Relaxed structures from a DFT study of C2H5 adsorbed on Si-terminated C54-TiSi2(111)

They can include metastable forms and reference structures, such as a clean host or a free molecule. Learned potentials proposed many of the starting structures, and made any amorphous part.

A slab (C2H5Si48Ti24), relaxed in rev-vdW-DF2 with the first 30 atoms held:
79
Lattice="11.8869 0 0 -3.2621 11.4608 0 0 0 25" pbc="T T F"
Si 0.07 2.651 6
Si 6.014 2.651 6
Si 2.945 6.471 6
Si 8.889 6.471 6
Si -0.123 10.292 6
Si 5.82 10.292 6
Si 3.042 1.896 6.934
Si 8.986 1.896 6.934
Si -0.026 5.716 6.934
Si 5.917 5.716 6.934
Si 2.849 9.536 6.934
Si 8.792 9.536 6.934
Ti 5.072 0.384 7.256
Ti 11.016 0.384 7.256
Ti 2.004 4.204 7.256
Ti 7.947 4.204 7.256
Ti -1.065 8.024 7.256
Ti 4.879 8.024 7.256
Ti -0.968 3.448 8.19
Ti 4.975 3.448 8.19
Ti 1.907 7.269 8.19
Ti 7.85 7.269 8.19
Ti -1.162 11.089 8.19
Ti 4.782 11.089 8.19
Si 1.062 1.936 8.512
Si 7.005 1.936 8.512
Si 3.937 5.757 8.512
Si 9.88 5.757 8.512
Si 0.868 9.577 8.512
Si 6.812 9.577 8.512
Si 9.934 1.201 9.449
Si 4.002 1.211 9.458
Si 0.925 5.03 9.458
Si 6.871 5.027 9.46
Si -2.141 8.85 9.457
Si 3.805 8.844 9.458
Si 2.918 3.448 9.738
Si 8.866 3.446 9.723
Si -0.15 7.272 9.73
Si 5.798 7.27 9.731
Si 2.73 11.088 9.733
Si 8.666 11.094 9.727
Si 5.904 2.702 10.543
Si 2.816 6.499 10.543
Si 8.761 6.521 10.54
Si -0.238 10.336 10.545
Si 5.693 10.333 10.548
Si -0.046 2.726 10.574
Ti 1.988 1.187 11.119
Ti 7.946 1.186 11.126
Ti -1.088 5.013 11.107
Ti 4.862 4.996 11.126
Ti 1.802 8.818 11.122
Ti 7.741 8.82 11.128
Ti 4.937 0.437 11.899
Ti 10.882 0.429 11.9
Ti 1.871 4.261 11.919
Ti 7.826 4.253 11.901
Ti -1.207 8.085 11.897
Ti 4.742 8.085 11.895
Si 3.828 2.733 12.235
Si 9.848 2.761 12.233
Si -2.313 10.373 12.243
Si 0.742 6.564 12.251
Si 6.691 6.556 12.258
Si 3.633 10.39 12.26
Si 0.298 2.391 12.942
Si 6.163 2.588 12.902
Si 9.027 6.426 12.898
Si 3.086 6.462 12.901
Si 0.022 10.236 12.909
Si 5.97 10.244 12.914
H 1.778 4.159 14.126
C 0.99 3.409 14.419
H -0.616 4.862 14.685
H 1.568 2.667 14.997
C -0.069 4.11 15.272
H -0.805 3.391 15.661
H 0.396 4.62 16.129

A slab (C2H5Si48Ti24), relaxed in rev-vdW-DF2 with the first 30 atoms held:
79
Lattice="11.8869 0 0 -3.2621 11.4608 0 0 0 25" pbc="T T F"
Si 0.07 2.651 6
Si 6.014 2.651 6
Si 2.945 6.471 6
Si 8.889 6.471 6
Si -0.123 10.292 6
Si 5.82 10.292 6
Si 3.042 1.896 6.934
Si 8.986 1.896 6.934
Si -0.026 5.716 6.934
Si 5.917 5.716 6.934
Si 2.849 9.536 6.934
Si 8.792 9.536 6.934
Ti 5.072 0.384 7.256
Ti 11.016 0.384 7.256
Ti 2.004 4.204 7.256
Ti 7.947 4.204 7.256
Ti -1.065 8.024 7.256
Ti 4.879 8.024 7.256
Ti -0.968 3.448 8.19
Ti 4.975 3.448 8.19
Ti 1.907 7.269 8.19
Ti 7.85 7.269 8.19
Ti -1.162 11.089 8.19
Ti 4.782 11.089 8.19
Si 1.062 1.936 8.512
Si 7.005 1.936 8.512
Si 3.937 5.757 8.512
Si 9.88 5.757 8.512
Si 0.868 9.577 8.512
Si 6.812 9.577 8.512
Si 4.001 1.21 9.46
Si 9.944 1.206 9.462
Si 0.929 5.028 9.453
Si 6.877 5.031 9.461
Si -2.136 8.85 9.46
Si 3.794 8.847 9.456
Si 8.867 3.449 9.735
Si 2.924 3.452 9.73
Si -0.141 7.272 9.723
Si 5.797 7.268 9.735
Si 2.73 11.094 9.736
Si 8.674 11.091 9.738
Si -0.049 2.699 10.544
Si 5.894 2.709 10.546
Si 8.778 6.519 10.541
Si -0.234 10.342 10.544
Si 5.698 10.335 10.54
Si 2.806 6.525 10.586
Ti 1.997 1.179 11.134
Ti 7.937 1.184 11.127
Ti -1.061 5.012 11.131
Ti 4.862 5.02 11.145
Ti 1.806 8.823 11.122
Ti 7.749 8.818 11.126
Ti 10.875 0.438 11.906
Ti 4.935 0.452 11.903
Ti 1.866 4.259 11.882
Ti 7.809 4.266 11.9
Ti -1.174 8.064 11.906
Ti 4.711 8.065 11.888
Si 3.822 2.753 12.263
Si 9.767 2.752 12.261
Si 0.888 6.576 12.262
Si 6.686 6.568 12.271
Si -2.314 10.372 12.256
Si 3.619 10.383 12.268
Si 0.216 2.602 12.906
Si 6.159 2.597 12.907
Si 9.025 6.428 12.899
Si 0.019 10.242 12.905
Si 5.954 10.225 12.899
Si 3.198 6.264 13.099
C 3.432 6.176 15.005
H 4.379 5.623 15.149
H 2.121 4.468 15.375
H 3.602 7.199 15.38
H 1.328 6.041 15.583
C 2.273 5.497 15.737
H 2.46 5.45 16.821

A slab (C2H5Si48Ti24), relaxed in rev-vdW-DF2 with the first 30 atoms held:
79
Lattice="11.8869 0 0 -3.2621 11.4608 0 0 0 25" pbc="T T F"
Si 0.07 2.651 6
Si 6.014 2.651 6
Si 2.945 6.471 6
Si 8.889 6.471 6
Si -0.123 10.292 6
Si 5.82 10.292 6
Si 3.042 1.896 6.934
Si 8.986 1.896 6.934
Si -0.026 5.716 6.934
Si 5.917 5.716 6.934
Si 2.849 9.536 6.934
Si 8.792 9.536 6.934
Ti 5.072 0.384 7.256
Ti 11.016 0.384 7.256
Ti 2.004 4.204 7.256
Ti 7.947 4.204 7.256
Ti -1.065 8.024 7.256
Ti 4.879 8.024 7.256
Ti -0.968 3.448 8.19
Ti 4.975 3.448 8.19
Ti 1.907 7.269 8.19
Ti 7.85 7.269 8.19
Ti -1.162 11.089 8.19
Ti 4.782 11.089 8.19
Si 1.062 1.936 8.512
Si 7.005 1.936 8.512
Si 3.937 5.757 8.512
Si 9.88 5.757 8.512
Si 0.868 9.577 8.512
Si 6.812 9.577 8.512
Si 4.001 1.206 9.462
Si 9.944 1.21 9.46
Si 0.934 5.031 9.461
Si 6.872 5.028 9.453
Si -2.149 8.847 9.456
Si 3.808 8.85 9.46
Si 2.924 3.449 9.735
Si 8.867 3.452 9.73
Si -0.146 7.268 9.735
Si 5.802 7.272 9.723
Si 2.731 11.091 9.738
Si 8.673 11.094 9.736
Si -0.05 2.709 10.546
Si 5.894 2.699 10.544
Si 2.835 6.519 10.541
Si -0.246 10.335 10.54
Si 5.71 10.342 10.544
Si 8.75 6.525 10.586
Ti 1.993 1.184 11.127
Ti 7.94 1.179 11.134
Ti -1.081 5.02 11.145
Ti 4.883 5.012 11.131
Ti 1.806 8.818 11.126
Ti 7.749 8.823 11.123
Ti 4.932 0.438 11.906
Ti 10.878 0.452 11.903
Ti 1.866 4.266 11.9
Ti 7.81 4.259 11.882
Ti -1.232 8.065 11.888
Ti 4.769 8.064 11.906
Si 3.824 2.752 12.261
Si 9.765 2.753 12.264
Si 0.742 6.568 12.271
Si 6.831 6.576 12.262
Si -2.324 10.383 12.268
Si 3.63 10.372 12.256
Si 0.216 2.597 12.906
Si 6.16 2.603 12.907
Si 3.081 6.428 12.899
Si 0.011 10.225 12.899
Si 5.963 10.242 12.905
Si 9.141 6.264 13.098
C 9.378 6.185 15.005
H -1.589 5.588 15.149
H 7.986 4.547 15.396
H 9.599 7.202 15.369
H 7.273 6.159 15.593
C 8.191 5.571 15.748
H 8.381 5.525 16.831

A slab (C2H5Si48Ti24), relaxed in rev-vdW-DF2 with the first 30 atoms held:
79
Lattice="11.8869 0 0 -3.2621 11.4608 0 0 0 25" pbc="T T F"
Si 0.07 2.651 6
Si 6.014 2.651 6
Si 2.945 6.471 6
Si 8.889 6.471 6
Si -0.123 10.292 6
Si 5.82 10.292 6
Si 3.042 1.896 6.934
Si 8.986 1.896 6.934
Si -0.026 5.716 6.934
Si 5.917 5.716 6.934
Si 2.849 9.536 6.934
Si 8.792 9.536 6.934
Ti 5.072 0.384 7.256
Ti 11.016 0.384 7.256
Ti 2.004 4.204 7.256
Ti 7.947 4.204 7.256
Ti -1.065 8.024 7.256
Ti 4.879 8.024 7.256
Ti -0.968 3.448 8.19
Ti 4.975 3.448 8.19
Ti 1.907 7.269 8.19
Ti 7.85 7.269 8.19
Ti -1.162 11.089 8.19
Ti 4.782 11.089 8.19
Si 1.062 1.936 8.512
Si 7.005 1.936 8.512
Si 3.937 5.757 8.512
Si 9.88 5.757 8.512
Si 0.868 9.577 8.512
Si 6.812 9.577 8.512
Si 3.797 8.842 9.45
Si 3.997 1.208 9.46
Si 9.938 1.211 9.46
Si 0.93 5.024 9.458
Si 6.871 5.029 9.457
Si -2.135 8.851 9.458
Si 2.924 3.45 9.731
Si 8.861 3.452 9.731
Si -0.145 7.267 9.732
Si 5.791 7.273 9.727
Si 2.728 11.088 9.723
Si 8.669 11.089 9.738
Si -0.057 2.681 10.543
Si 5.887 2.701 10.542
Si 2.818 6.513 10.548
Si 8.773 6.516 10.545
Si -0.234 10.343 10.542
Si 5.704 10.365 10.569
Ti 1.988 1.177 11.126
Ti 7.925 1.191 11.114
Ti -1.073 4.999 11.121
Ti 4.866 5 11.126
Ti 1.807 8.825 11.124
Ti 7.736 8.826 11.119
Ti 4.949 0.434 11.902
Ti 10.885 0.443 11.918
Ti 1.869 4.266 11.895
Ti 7.804 4.264 11.899
Ti -1.199 8.079 11.899
Ti 4.746 8.072 11.9
Si 6.698 6.553 12.246
Si -2.313 10.374 12.239
Si 3.699 10.398 12.231
Si 3.819 2.738 12.258
Si 9.756 2.747 12.251
Si 0.758 6.57 12.26
Si 0.213 2.641 12.901
Si 6.158 2.598 12.9
Si 3.096 6.426 12.913
Si 9.032 6.421 12.909
Si 6.03 10.05 12.936
Si 0.025 10.228 12.902
H 10.685 0.427 14.123
C 6.727 11.054 14.419
H 9.13 0.108 14.879
H 8.308 9.626 14.928
C 7.47 10.15 15.413
H 6.797 9.387 15.832
H 7.878 10.742 16.247

A slab (C2H5Si48Ti24), relaxed in rev-vdW-DF2 with the first 30 atoms held:
79
Lattice="11.8869 0 0 -3.2621 11.4608 0 0 0 25" pbc="T T F"
Si 0.07 2.651 6
Si 6.014 2.651 6
Si 2.945 6.471 6
Si 8.889 6.471 6
Si -0.123 10.292 6
Si 5.82 10.292 6
Si 3.042 1.896 6.934
Si 8.986 1.896 6.934
Si -0.026 5.716 6.934
Si 5.917 5.716 6.934
Si 2.849 9.536 6.934
Si 8.792 9.536 6.934
Ti 5.072 0.384 7.256
Ti 11.016 0.384 7.256
Ti 2.004 4.204 7.256
Ti 7.947 4.204 7.256
Ti -1.065 8.024 7.256
Ti 4.879 8.024 7.256
Ti -0.968 3.448 8.19
Ti 4.975 3.448 8.19
Ti 1.907 7.269 8.19
Ti 7.85 7.269 8.19
Ti -1.162 11.089 8.19
Ti 4.782 11.089 8.19
Si 1.062 1.936 8.512
Si 7.005 1.936 8.512
Si 3.937 5.757 8.512
Si 9.88 5.757 8.512
Si 0.868 9.577 8.512
Si 6.812 9.577 8.512
Si 9.934 1.201 9.449
Si 4.003 1.211 9.458
Si 0.925 5.03 9.458
Si 6.871 5.027 9.46
Si -2.141 8.85 9.457
Si 3.805 8.844 9.458
Si 2.918 3.448 9.738
Si 8.866 3.446 9.723
Si -0.15 7.272 9.729
Si 5.798 7.27 9.731
Si 2.73 11.088 9.733
Si 8.666 11.094 9.727
Si 5.904 2.702 10.543
Si 2.817 6.499 10.543
Si 8.761 6.521 10.54
Si -0.238 10.336 10.545
Si 5.693 10.333 10.548
Si -0.046 2.726 10.575
Ti 1.988 1.187 11.119
Ti 7.946 1.186 11.125
Ti -1.088 5.013 11.107
Ti 4.862 4.996 11.127
Ti 1.802 8.818 11.122
Ti 7.741 8.819 11.128
Ti 4.937 0.437 11.899
Ti 10.882 0.428 11.9
Ti 1.871 4.26 11.919
Ti 7.827 4.252 11.901
Ti -1.207 8.084 11.897
Ti 4.742 8.085 11.896
Si 3.829 2.732 12.235
Si 9.849 2.761 12.233
Si -2.312 10.373 12.243
Si 0.743 6.564 12.251
Si 6.692 6.556 12.258
Si 3.633 10.39 12.259
Si 0.299 2.389 12.943
Si 6.164 2.588 12.902
Si 9.028 6.424 12.898
Si 3.086 6.46 12.902
Si 0.022 10.236 12.909
Si 5.97 10.244 12.914
H 1.78 4.158 14.126
C 0.992 3.408 14.419
H -0.615 4.86 14.686
H 1.571 2.665 14.997
C -0.068 4.107 15.273
H -0.803 3.386 15.659
H 0.396 4.617 16.131
